Relaxed crystal structures

GaSiCN (R3m), relaxed in r2SCAN:
{"group": "R3m", "cell": {"a": 3.119, "c": 15.318}, "sites": [["Si", "3a", 0, 0, 0], ["Ga", "3a", 0, 0, 0.4991], ["N", "3a", 0, 0, 0.1162], ["C", "3a", 0, 0, 0.6297]]}

GaSiCN (R3m), relaxed in r2SCANh:
{"group": "R3m", "cell": {"a": 3.113, "c": 15.285}, "sites": [["Si", "3a", 0, 0, 0], ["Ga", "3a", 0, 0, 0.499], ["N", "3a", 0, 0, 0.1162], ["C", "3a", 0, 0, 0.6296]]}

GaGeCN (R3m), relaxed in r2SCAN:
{"group": "R3m", "cell": {"a": 3.206, "c": 15.71}, "sites": [["Ge", "3a", 0, 0, 0], ["Ga", "3a", 0, 0, 0.5], ["N", "3a", 0, 0, 0.122], ["C", "3a", 0, 0, 0.6276]]}
